Relaxed crystal structures

Ti4N3 (Cmmm), relaxed in r2SCAN:
{"group": "Cmmm", "cell": {"a": 5.973, "b": 8.415, "c": 3.006}, "sites": [["Ti", "4g", 0.261, 0, 0], ["Ti", "4j", 0, 0.2549, 0.5], ["N", "2c", 0.5, 0, 0.5], ["N", "4e", 0.25, 0.25, 0]]}

Li2Ni2H3 (Cmmm), relaxed in r2SCAN:
{"group": "Cmmm", "cell": {"a": 5.567, "b": 6.798, "c": 2.671}, "sites": [["Ni", "4g", 0.2731, 0, 0], ["Li", "4j", 0, 0.2231, 0.5], ["H", "2c", 0.5, 0, 0.5], ["H", "4e", 0.25, 0.25, 0]]}

Li2Pd2H3 (Cmmm), relaxed in r2SCAN:
{"group": "Cmmm", "cell": {"a": 5.856, "b": 7.257, "c": 2.884}, "sites": [["Pd", "4g", 0.258, 0, 0], ["Li", "4j", 0, 0.2333, 0.5], ["H", "2c", 0.5, 0, 0.5], ["H", "4e", 0.25, 0.25, 0]]}

Mg2Ni2H3 (Cmmm), relaxed in PBEsol:
{"group": "Cmmm", "cell": {"a": 6.314, "b": 6.819, "c": 2.835}, "sites": [["Ni", "4g", 0.2989, 0, 0], ["Mg", "4j", 0, 0.2021, 0.5], ["H", "2c", 0.5, 0, 0.5], ["H", "4e", 0.25, 0.25, 0]]}

Li2Rh2H3 (Cmmm), relaxed in r2SCAN:
{"group": "Cmmm", "cell": {"a": 5.7, "b": 7.069, "c": 2.837}, "sites": [["Rh", "4g", 0.2554, 0, 0], ["Li", "4j", 0, 0.2346, 0.5], ["H", "2c", 0.5, 0, 0.5], ["H", "4e", 0.25, 0.25, 0]]}

Ni2Cu2H3 (Cmmm), relaxed in r2SCAN:
{"group": "Cmmm", "cell": {"a": 5.207, "b": 7.52, "c": 2.584}, "sites": [["Cu", "4g", 0.2332, 0, 0], ["Ni", "4j", 0, 0.259, 0.5], ["H", "2c", 0.5, 0, 0.5], ["H", "4e", 0.25, 0.25, 0]]}

Pd2Cu2H3 (Cmmm), relaxed in PBEsol:
{"group": "Cmmm", "cell": {"a": 5.604, "b": 7.63, "c": 2.804}, "sites": [["Cu", "4g", 0.2322, 0, 0], ["Pd", "4j", 0, 0.2576, 0.5], ["H", "2c", 0.5, 0, 0.5], ["H", "4e", 0.25, 0.25, 0]]}

Pd4H3 (Cmmm), relaxed in PBEsol:
{"group": "Cmmm", "cell": {"a": 5.709, "b": 8.022, "c": 2.852}, "sites": [["Pd", "4g", 0.2488, 0, 0], ["Pd", "4j", 0, 0.2488, 0.5], ["H", "2c", 0.5, 0, 0.5], ["H", "4e", 0.25, 0.25, 0]]}

Ti4CN2 (Cmmm), relaxed in r2SCAN:
{"group": "Cmmm", "cell": {"a": 5.998, "b": 8.491, "c": 3.024}, "sites": [["Ti", "4g", 0.2589, 0, 0], ["Ti", "4j", 0, 0.2573, 0.5], ["C", "2c", 0.5, 0, 0.5], ["N", "4e", 0.25, 0.25, 0]]}

V4C3 (Cmmm), relaxed in PBEsol:
{"group": "Cmmm", "cell": {"a": 5.717, "b": 8.192, "c": 2.892}, "sites": [["V", "4g", 0.2578, 0, 0], ["V", "4j", 0, 0.2579, 0.5], ["C", "2c", 0.5, 0, 0.5], ["C", "4e", 0.25, 0.25, 0]]}

Ti4C3 (Cmmm), relaxed in r2SCAN:
{"group": "Cmmm", "cell": {"a": 6.13, "b": 8.617, "c": 3.068}, "sites": [["Ti", "4g", 0.2629, 0, 0], ["Ti", "4j", 0, 0.2562, 0.5], ["C", "2c", 0.5, 0, 0.5], ["C", "4e", 0.25, 0.25, 0]]}
